Relaxed point defects in NiIr2 (Immm)

Each is one defect in a periodic cell, named by the atoms that it adds and removes. Nearby atoms may have rearranged, and its site needn't be the most stable one. Unless it was free, the lattice is the bulk crystal's, which may come from another functional.

One interstitial H atom (HIr22Ni11), relaxed in r2SCAN with the lattice free:
34
Lattice="0 0 -7.8597 6.7702 -1.8513 11.7895 10.8343 -11.1011 23.5791" pbc="T T T"
Ir 4.06 -1.83 1.293
H 5.418 -2.489 3.928
Ni 3.951 -1.802 3.928
Ir 5.419 -3.725 5.273
Ir 6.786 -5.542 6.567
Ir 4.06 -1.83 6.563
Ni 5.419 -3.684 7.858
Ni 8.111 -3.68 7.858
Ir 6.786 -5.542 9.148
Ir 5.419 -3.725 10.442
Ir 8.125 -7.387 10.491
Ir 8.133 -3.69 10.485
Ni 6.777 -5.535 11.787
Ni 9.483 -5.535 11.787
Ir 8.125 -7.387 13.084
Ir 8.133 -3.69 13.09
Ir 9.48 -9.229 14.418
Ir 9.477 -5.543 14.417
Ni 8.132 -7.39 15.717
Ni 10.833 -7.386 15.717
Ir 9.48 -9.229 17.017
Ir 12.195 -9.223 17.017
Ir 9.477 -5.543 17.018
Ir 10.84 -11.076 18.352
Ir 10.826 -7.396 18.355
Ni 9.477 -9.238 19.647
Ni 12.189 -9.233 19.647
Ir 10.84 -11.076 20.942
Ir 13.538 -11.075 20.95
Ir 10.826 -7.396 20.94
Ir 12.195 -9.223 22.278
Ni 10.949 -11.051 23.577
Ni 13.56 -11.084 23.577
Ir 13.538 -11.075 26.204

One interstitial C atom (CIr48Ni24), relaxed in r2SCAN with the lattice free:
73
Lattice="0 -7.3942 7.8699 0 7.3942 7.8699 -8.1377 7.3942 0" pbc="T T T"
Ir -1.344 1.845 1.295
Ir -6.762 5.537 1.306
Ir -5.412 3.684 2.63
Ir -2.704 3.692 2.616
Ir -8.118 7.412 2.647
Ir -2.704 0.03 2.668
Ni -1.35 -1.857 3.943
Ni -4.067 1.84 3.931
Ni -1.34 1.84 3.931
Ni -6.772 5.537 3.931
Ni -4.057 5.537 3.92
Ni -6.772 9.234 3.931
Ir -2.704 -0.011 5.247
Ir -8.133 3.684 5.233
Ir -5.427 3.663 5.216
Ir -2.704 3.65 5.195
Ir -8.133 7.39 5.233
Ir -5.427 7.412 5.216
Ir -8.118 11.057 5.216
Ir -4.146 5.537 6.482
Ir -1.261 5.537 6.482
Ir -4.066 -1.857 6.567
Ir -1.341 -1.857 6.567
Ir -6.772 1.84 6.57
Ir -4.063 1.836 6.568
Ir -1.344 1.836 6.568
Ir -6.783 5.537 6.557
Ir -6.772 9.234 6.57
Ir -4.063 9.239 6.568
Ni -2.704 -3.699 7.866
Ni -8.094 0.004 7.866
Ni -5.415 -0.011 7.866
Ni -2.704 -0.015 7.866
Ni -2.704 3.634 7.866
Ni -8.13 3.691 7.866
Ni -5.451 3.676 7.866
C -2.704 5.537 7.866
Ni -8.13 7.383 7.866
Ni -5.451 7.398 7.866
Ni -2.704 7.441 7.866
Ni -8.094 11.071 7.866
Ni -5.415 11.086 7.866
Ir -4.066 -1.857 9.165
Ir -1.341 -1.857 9.165
Ir -6.772 1.84 9.163
Ir -4.063 1.836 9.165
Ir -1.344 1.836 9.165
Ir -6.783 5.537 9.176
Ir -6.772 9.234 9.163
Ir -4.063 9.239 9.165
Ir -4.146 5.537 9.25
Ir -1.261 5.537 9.25
Ir -5.412 -0.004 10.5
Ir -2.704 -0.011 10.486
Ir -8.133 3.684 10.5
Ir -5.427 3.663 10.517
Ir -2.704 3.65 10.538
Ir -8.133 7.39 10.5
Ir -5.427 7.412 10.517
Ir -8.118 11.057 10.517
Ni -1.35 -1.857 11.79
Ni -4.067 1.84 11.801
Ni -1.34 1.84 11.801
Ni -6.772 5.537 11.801
Ni -4.057 5.537 11.813
Ni -6.772 9.234 11.801
Ir -2.704 0.03 13.065
Ir -5.412 3.684 13.103
Ir -2.704 3.692 13.116
Ir -8.118 7.412 13.086
Ir -5.412 7.39 13.103
Ir -1.344 1.845 14.438
Ir -6.762 5.537 14.427

One interstitial B atom (BIr48Ni24, net moment 0.4 μB), relaxed in r2SCAN with the lattice free:
73
Lattice="0 -7.3999 7.8689 0 7.3999 7.8689 -8.1411 7.3999 0" pbc="T T T"
Ir -1.36 1.854 1.297
Ir -6.682 5.545 1.397
Ir -2.725 0.026 2.647
Ir -5.413 3.665 2.647
Ir -2.708 3.691 2.63
Ir -8.139 7.426 2.656
Ni -1.35 -1.855 3.946
Ni -4.069 1.845 3.931
Ni -1.359 1.845 3.931
Ni -6.787 5.545 3.946
Ni -4.069 5.545 3.931
Ni -6.779 9.245 3.931
Ir -5.413 0.026 5.214
Ir -2.708 -0.001 5.232
Ir -8.139 3.698 5.243
Ir -5.43 3.691 5.232
Ir -2.725 3.665 5.214
Ir -8.139 7.392 5.243
Ir -5.43 7.399 5.232
Ir -8.139 11.065 5.206
Ir -1.456 5.545 6.465
Ir -4.056 -1.855 6.556
Ir -1.36 -1.855 6.567
Ir -4.069 1.845 6.57
Ir -1.36 1.837 6.565
Ir -6.778 1.854 6.565
Ir -6.778 5.545 6.567
Ir -4.082 5.545 6.556
Ir -6.778 9.237 6.565
Ir -4.069 9.245 6.57
Ni -2.715 -3.699 7.865
Ni -5.403 0.004 7.865
Ni -2.715 -0.01 7.865
Ni -8.139 0.098 7.865
Ni -8.139 3.703 7.865
Ni -5.423 3.701 7.865
Ni -2.735 3.687 7.865
Ni -8.139 7.387 7.865
Ni -5.423 7.39 7.865
Ni -2.735 7.404 7.865
Ni -8.139 10.993 7.865
Ni -5.403 11.087 7.865
B -8.139 12.945 7.865
Ir -4.056 -1.855 9.175
Ir -1.36 -1.855 9.164
Ir -4.069 1.845 9.161
Ir -1.36 1.837 9.166
Ir -6.778 1.854 9.166
Ir -6.778 5.545 9.164
Ir -4.082 5.545 9.175
Ir -6.778 9.237 9.166
Ir -4.069 9.245 9.161
Ir -1.456 5.545 9.266
Ir -5.413 0.026 10.516
Ir -2.708 -0.001 10.499
Ir -8.139 3.698 10.487
Ir -5.43 3.691 10.499
Ir -2.725 3.665 10.516
Ir -8.139 7.392 10.487
Ir -5.43 7.399 10.499
Ir -8.139 11.065 10.524
Ni -1.35 -1.855 11.784
Ni -4.069 1.845 11.8
Ni -1.359 1.845 11.8
Ni -6.787 5.545 11.784
Ni -4.069 5.545 11.8
Ni -6.779 9.245 11.8
Ir -2.725 0.026 13.083
Ir -5.413 3.665 13.083
Ir -2.708 3.691 13.1
Ir -8.139 7.426 13.075
Ir -6.682 5.545 14.334
Ir -1.36 1.854 14.434

One interstitial He atom (HeIr48Ni24, net moment 2.3 μB), relaxed in r2SCAN with the lattice free:
73
Lattice="0 -7.4181 7.8438 0 7.4181 7.8438 -8.1279 7.4181 0" pbc="T T T"
Ir -1.355 1.871 1.3
Ir -6.759 5.602 1.306
Ir -2.722 0.025 2.634
Ir -5.42 3.721 2.625
Ir -2.705 3.721 2.626
Ir -8.116 7.443 2.634
Ir -5.419 7.43 2.638
Ni -1.355 -1.85 3.921
Ni -4.061 1.875 3.92
Ni -1.355 1.875 3.923
Ni -6.776 5.567 3.923
Ni -4.061 5.567 3.92
Ni -6.776 9.293 3.92
Ir -0.004 -3.697 5.218
Ir -2.722 0 5.21
Ir -5.418 3.721 5.219
Ir -2.702 3.721 5.241
Ir -0.007 3.721 5.241
Ir -8.116 7.418 5.21
Ir -5.419 7.43 5.206
Ir -4.063 -1.841 6.542
Ir -1.355 -1.847 6.544
Ir -4.079 1.84 6.537
Ir -1.355 1.78 6.517
Ir -6.774 1.866 6.542
Ir -6.774 5.577 6.542
Ir -4.078 5.602 6.537
Ir -1.355 5.663 6.517
Ir -6.759 9.259 6.537
Ir -4.063 9.284 6.542
Ni -2.705 -3.697 7.844
Ni -0.004 -3.697 7.844
Ni -8.125 0.029 7.844
Ni -5.419 0.012 7.844
Ni -2.712 -0.005 7.844
Ni -5.482 3.721 7.844
Ni -3.039 3.721 7.844
He -1.355 3.721 7.844
Ni -8.125 7.413 7.844
Ni -5.419 7.43 7.844
Ni -2.712 7.447 7.844
Ni -7.798 11.139 7.844
Ni -5.356 11.139 7.844
Ir -4.063 -1.841 9.146
Ir -1.355 -1.847 9.143
Ir -6.774 1.866 9.146
Ir -6.774 5.577 9.146
Ir -4.063 9.284 9.146
Ir -4.079 1.84 9.15
Ir -1.355 1.78 9.17
Ir -4.078 5.602 9.15
Ir -1.355 5.663 9.17
Ir -6.759 9.259 9.15
Ir -2.702 3.721 10.446
Ir -0.007 3.721 10.446
Ir -0.004 -3.697 10.47
Ir -2.722 0 10.478
Ir -5.418 3.721 10.469
Ir -8.116 7.418 10.478
Ir -5.419 7.43 10.481
Ni -1.355 -1.85 11.767
Ni -4.061 1.875 11.767
Ni -1.355 1.875 11.764
Ni -6.776 5.567 11.764
Ni -4.061 5.567 11.767
Ni -6.776 9.293 11.767
Ir -2.722 0.025 13.053
Ir -5.42 3.721 13.063
Ir -2.705 3.721 13.062
Ir -8.116 7.443 13.053
Ir -5.419 7.43 13.05
Ir -1.355 1.871 14.388
Ir -6.759 5.602 14.381

One interstitial N atom (Ir48NNi24, net moment 0.3 μB), relaxed in r2SCAN with the lattice free:
73
Lattice="0 -7.4151 7.8737 0 7.4151 7.8737 -8.1229 7.4151 0" pbc="T T T"
Ir -1.352 1.881 1.307
Ir -6.766 5.563 1.306
Ir -5.424 3.725 2.643
Ir -2.714 3.711 2.62
Ir -2.719 0.031 2.659
Ir -8.108 7.446 2.659
Ni -4.083 1.851 3.924
Ni -1.352 1.85 3.93
Ni -6.774 5.575 3.94
Ni -4.053 5.575 3.927
Ni -6.744 9.266 3.924
Ni -1.352 -1.849 3.978
Ir -8.113 3.711 5.247
Ir -5.403 3.725 5.223
Ir -2.726 3.667 5.197
Ir -5.415 7.42 5.238
Ir -8.101 11.082 5.197
Ir -2.707 0.01 5.251
Ir -8.12 7.425 5.251
Ir -1.352 5.467 6.383
Ir -4.061 -1.847 6.568
Ir -1.352 -1.845 6.572
Ir -6.742 1.891 6.561
Ir -4.062 1.867 6.567
Ir -1.352 1.862 6.572
Ir -6.766 5.568 6.568
Ir -4.061 5.563 6.56
Ir -6.765 9.282 6.567
Ir -4.085 9.306 6.561
Ni -2.707 -3.695 7.87
Ni -5.392 0.003 7.87
Ni -2.708 0.009 7.87
Ni -7.959 0.119 7.87
Ni -8.12 3.72 7.87
Ni -5.405 3.727 7.87
Ni -2.718 3.698 7.87
N -1.352 6.632 7.87
Ni -8.12 7.425 7.87
Ni -5.435 7.418 7.87
Ni -2.869 7.534 7.87
Ni -8.109 11.113 7.87
Ni -5.422 11.142 7.87
Ir -4.061 -1.847 9.172
Ir -1.352 -1.845 9.168
Ir -6.742 1.891 9.179
Ir -4.062 1.867 9.173
Ir -1.352 1.862 9.168
Ir -6.766 5.568 9.172
Ir -4.061 5.563 9.18
Ir -6.765 9.282 9.173
Ir -4.085 9.306 9.179
Ir -1.352 5.467 9.357
Ir -5.412 0.005 10.502
Ir -2.707 0.01 10.489
Ir -8.113 3.711 10.493
Ir -5.403 3.725 10.517
Ir -2.726 3.667 10.544
Ir -8.12 7.425 10.489
Ir -5.415 7.42 10.502
Ir -8.101 11.082 10.544
Ni -1.352 -1.849 11.762
Ni -4.083 1.851 11.816
Ni -1.352 1.85 11.811
Ni -6.774 5.575 11.8
Ni -4.053 5.575 11.814
Ni -6.744 9.266 11.816
Ir -2.719 0.031 13.081
Ir -5.424 3.725 13.097
Ir -2.714 3.711 13.121
Ir -8.108 7.446 13.081
Ir -5.412 7.42 13.112
Ir -1.352 1.881 14.433
Ir -6.766 5.563 14.434

One interstitial O atom (Ir48Ni24O, net moment 1.8 μB), relaxed in r2SCAN with the lattice free:
73
Lattice="0 -7.4229 7.8738 0 7.4229 7.8738 -8.1233 7.4229 0" pbc="T T T"
Ir -1.362 1.863 1.301
Ir -6.757 5.597 1.274
Ir -2.741 0.048 2.61
Ir -5.424 3.719 2.613
Ir -2.708 3.72 2.622
Ir -8.121 7.461 2.618
Ni -1.568 -1.698 3.923
Ni -4.077 1.882 3.923
Ni -1.356 1.874 3.923
O -8.121 4.794 3.923
Ni -4.023 5.575 3.923
Ni -6.552 5.725 3.923
Ni -6.764 9.297 3.923
Ir -5.412 0.016 5.23
Ir -2.741 0.048 5.236
Ir -5.424 3.719 5.233
Ir -2.708 3.72 5.225
Ir -8.121 7.461 5.229
Ir -5.379 7.471 5.236
Ir -8.121 11.146 5.223
Ir -8.121 3.584 5.435
Ir -1.362 1.863 6.545
Ir -1.353 5.58 6.543
Ir -6.758 9.286 6.545
Ir -4.061 -1.852 6.554
Ir -1.363 -1.826 6.572
Ir -6.744 1.812 6.601
Ir -4.07 1.878 6.572
Ir -6.757 5.597 6.572
Ir -4.059 5.571 6.554
Ir -4.05 9.301 6.572
Ni -2.731 -0.004 7.849
Ni -5.389 7.419 7.849
Ni -8.121 11.144 7.809
Ni -2.699 -3.692 7.869
Ni -5.389 -0.004 7.871
Ni -8.121 3.721 7.911
Ni -5.421 3.731 7.869
Ni -2.699 3.731 7.851
Ni -8.121 7.418 7.852
Ni -2.731 7.419 7.871
Ni -5.421 11.154 7.851
Ir -1.376 1.812 9.119
Ir -4.05 1.878 9.149
Ir -1.363 5.597 9.148
Ir -6.744 9.235 9.119
Ir -4.07 9.301 9.149
Ir -4.059 -1.852 9.166
Ir -1.353 -1.842 9.177
Ir -6.758 1.863 9.175
Ir -6.767 5.58 9.177
Ir -4.06 5.571 9.166
Ir -8.121 11.007 10.285
Ir -5.379 0.048 10.484
Ir -2.707 0.016 10.49
Ir -8.121 3.723 10.498
Ir -5.412 3.72 10.495
Ir -2.696 3.719 10.487
Ir -8.121 7.43 10.5
Ir -5.412 7.439 10.49
Ni -1.354 -1.845 11.797
Ni -4.043 1.882 11.797
Ni -1.355 1.851 11.797
Ni -6.766 5.578 11.797
Ni -4.097 5.575 11.797
Ni -6.764 9.274 11.797
Ir -2.707 0.016 13.104
Ir -5.412 3.72 13.099
Ir -2.696 3.719 13.107
Ir -8.121 7.43 13.094
Ir -6.767 5.58 14.417
Ir -1.376 1.812 14.475
Ni -8.121 7.418 15.742
